Relaxed point defects in PtPd3As8 (R-3)

Each is one defect in a periodic cell, named by the atoms that it adds and removes. Nearby atoms may have rearranged, and its site needn't be the most stable one. Unless it was free, the lattice is the bulk crystal's, which may come from another functional.

One interstitial H atom (As24HPd9Pt3), relaxed in r2SCAN+rVV10 with the lattice free:
37
Lattice="4.2635 7.3889 -0.0003 -0.0046 0.0023 10.3855 12.8184 7.3732 -10.3895" pbc="T T T"
Pd 12.853 9.805 -6.963
Pd 10.721 6.178 -6.949
As 12.768 7.417 -6.386
As 9.514 7.975 -5.627
As 11.665 10.534 -4.834
As 14.945 12.235 -4.806
As 12.808 7.402 -3.966
Pt 8.536 4.946 -3.497
Pd 10.669 8.643 -3.494
As 4.273 2.481 -2.958
As 6.406 5.032 -2.163
As 9.68 6.75 -2.171
As 13.792 10.442 -2.173
As 6.401 7.319 -1.353
As 11.816 9.294 -1.361
As 15.922 12.993 -1.362
As 4.275 2.482 -0.531
Pd 6.404 3.713 -0.021
Pd 8.54 7.411 -0.022
Pt 12.809 7.398 -0.04
Pd 14.952 11.089 -0.048
As 8.537 4.942 0.393
As 1.164 1.798 1.275
As 5.252 5.55 1.293
As 10.687 7.504 1.295
As 3.314 4.359 2.087
As 7.394 8.066 2.118
As 10.679 9.778 2.113
As 13.142 12.137 2.76
Pt 4.274 2.483 3.436
H 7.479 5.064 3.436
Pd 6.278 6.244 3.473
As 2.155 2.568 4.78
As 5.379 4.277 4.791
As 7.529 6.852 5.582
Pd 2.134 1.261 6.912
Pd 4.255 4.946 6.917
